Computed properties of MgTlO6Br (P-31c)

MgTlO6Br was built from MgTlO6I (P312; itself a constructed crystal) by replacing I by Br, then rearranging the Mg and Br atoms into a pattern of space group P-31c.

Structure relaxed by r2SCAN in the program VASP. Also run on that structure: the hybrid HSE06 (VASP). Relaxed separately: PBEsol (VASP) and the machine-learned potential MACE-MPA-0.

Computing times, on virtual CPUs of a shared Intel Xeon server
Method | k-points | One run
r2SCAN (VASP) | 7×7×3 | not given
r2SCAN (GPAW) | 7×7×3 | 13 min on 8 CPUs
PBEsol (VASP) | 7×7×3 | not given
r2SCAN-L (VASP) | 7×7×3 | not given
SCAN (VASP) | 7×7×3 | not given
HSE06 (VASP) | 4×4×2 | not given
MACE-MPA-0 | n/a | under 1 s on 1 CPU
One run is the wall time to compute the 18-atom cell from scratch, at fixed geometry with those k-points, plus any analysis of its bands, orbitals and charges, which differs between methods.

Spin-orbit coupling is left out of the properties listed below, though the crystal holds Tl. The formation energy's elemental references include the Br2 molecule. The density of states is a broadened average over interpolated bands, and can be 20% or more from the value at the Fermi level itself.

data_MgTlO6Br
_symmetry_space_group_name_H-M 'P-31c'
_symmetry_Int_Tables_number 163
_cell_length_a 5.1
_cell_length_b 5.1
_cell_length_c 9.197
_cell_angle_alpha 90
_cell_angle_beta 90
_cell_angle_gamma 120
loop_
_atom_site_label
_atom_site_fract_x
_atom_site_fract_y
_atom_site_fract_z
O1 0.3866 0.0341 0.3612
Mg1 0.3333 0.6667 0.25
Br1 0.6667 0.3333 0.25
Tl1 0 0 0

Property | Method and value
Band gap (eV) | r2SCAN gives 0.16, HSE06 gives 1.25, PBEsol gives 0.00
Formation energy (eV/atom) | r2SCAN gives −0.644, PBEsol gives −0.650, MACE-MPA-0 gives −0.682
Volume per atom (Å³) | r2SCAN gives 11.51, PBEsol gives 11.55, MACE-MPA-0 gives 12.11
Bulk modulus (GPa) | MACE-MPA-0 gives 100
Density of states within 0.4 eV of E_F (states/eV per atom) | PBEsol gives 0.37

At 0 K, MACE-MPA-0 finds no imaginary vibration in a supercell of 72 atoms.